Monoclinic Rh2AgAuP4O16 from first principles

This crystal was modelled from RhAgP2O8 (C2/m; itself a constructed crystal) by replacing 50% of the Ag by Au in an ordered pattern.

How was it computed?
r2SCAN: meta-GGA DFT (VASP), gave the structure
PBEsol: plane-wave DFT (VASP), relaxed for itself

Computing times, on virtual CPUs of a shared Intel Xeon server
Method | k-points | One run
r2SCAN (VASP) | 6×4×6 | not given
PBEsol (VASP) | 6×4×6 | not given
HSE06 (VASP) | 3×2×3 | not given
PBEsol+DMFT (w2dynamics) | 8×6×8 | 15 min on 16 CPUs
One run is the wall time to compute the 24-atom cell from scratch, at fixed geometry with those k-points, plus any analysis of its bands, orbitals and charges, which differs between methods. DMFT's k-points and times are for primitive cells, which can have fewer atoms, and one run covers its bands and all the iterations of its loop.

A machine-learned potential finds that this structure, once disturbed, distorts and gains at least 17 meV per atom. r2SCAN tends to overstate a metal's moments. The formation energy's elemental references include orthorhombic P. The density of states is a broadened average over interpolated bands, and can be 20% or more from the value at the Fermi level itself. The spins were started parallel, and another order may lie lower.

Where are the atoms?
data_Rh2AgAuP4O16
_symmetry_space_group_name_H-M 'C2/m'
_symmetry_Int_Tables_number 12
_cell_length_a 15.494
_cell_length_b 5.206
_cell_length_c 7.969
_cell_angle_alpha 90
_cell_angle_beta 117.06
_cell_angle_gamma 90
loop_
_atom_site_label
_atom_site_fract_x
_atom_site_fract_y
_atom_site_fract_z
O1 0.7709 0 0.0113
O2 0.2724 0 0.5145
O3 0.0409 0 0.7951
O4 0.54 0 0.2845
O5 0.1457 0.2576 0.1825
O6 0.3566 0.2602 0.3156
P1 0.14 0 0.7978
P2 0.6388 0 0.2939
Rh1 0.2513 0 0.2512
Au1 0 0 0
Ag1 0 0.5 0.5

What is known of its stability?
At 0 K, the machine-learned potential MACE-MPA-0 finds it unstable, with imaginary vibration at the zone centre (down to 26i cm⁻¹).

What does the calculation predict?
Method | Formation energy (eV/atom) | Spin moment per atom (μB) | Volume per atom (Å³) | Density of states within 0.4 eV of E_F (states/eV per atom)
r2SCAN | −1.584 | 0.04 | 11.93 | 0.41
PBEsol | n/a | 0.00 | n/a | 0.47

It has no band gap in r2SCAN, and the states at the Fermi level are mainly O p and Rh d. The machine-learned potential MACE-MPA-0 disagrees on the volume per atom, giving 13.15 Å³. Dynamical mean-field theory (PBEsol+DMFT in w2dynamics; U = 4.5 eV and J = 0.67 eV on Rh d; a static U of 8 eV on O p and 2 eV on P p) describes the paramagnet at 600 K. Such results depend on U and J, and some true Mott insulators stay metals. The paramagnet is a semimetal, or has a gap too narrow to survive at this temperature. It has no large unscreened d moment.